Relaxed crystal structures

CdS2 (Pa-3), relaxed in HSEsol:
{"group": "Pa-3", "cell": {"a": 6.271}, "sites": [["Cd", "4a", 0, 0, 0], ["S", "8c", 0.405, 0.405, 0.405]]}

Cd4S7 (R3), relaxed in r2SCAN:
{"group": "R3", "cell": {"a": 9.063, "c": 10.498}, "sites": [["Cd", "3a", 0, 0, 0], ["Cd", "9b", 0.133, 0.2807, 0.3436], ["S", "3a", 0, 0, 0.4623], ["S", "9b", 0.5619, 0.6242, 0.5296], ["S", "9b", 0.4329, 0.3724, 0.468]]}

Cd3BeS8 (R3), relaxed in r2SCAN:
{"group": "R3", "cell": {"a": 8.806, "c": 10.879}, "sites": [["Be", "3a", 0, 0, 0.03], ["Cd", "9b", 0.1543, 0.3325, 0.279], ["S", "3a", 0, 0, 0.3525], ["S", "3a", 0, 0, 0.5428], ["S", "9b", 0.5511, 0.6212, 0.4793], ["S", "9b", 0.4592, 0.3717, 0.405]]}

CdS2 (Pa-3), relaxed in LDA:
{"group": "Pa-3", "cell": {"a": 6.211}, "sites": [["Cd", "4a", 0, 0, 0], ["S", "8c", 0.4036, 0.4036, 0.4036]]}
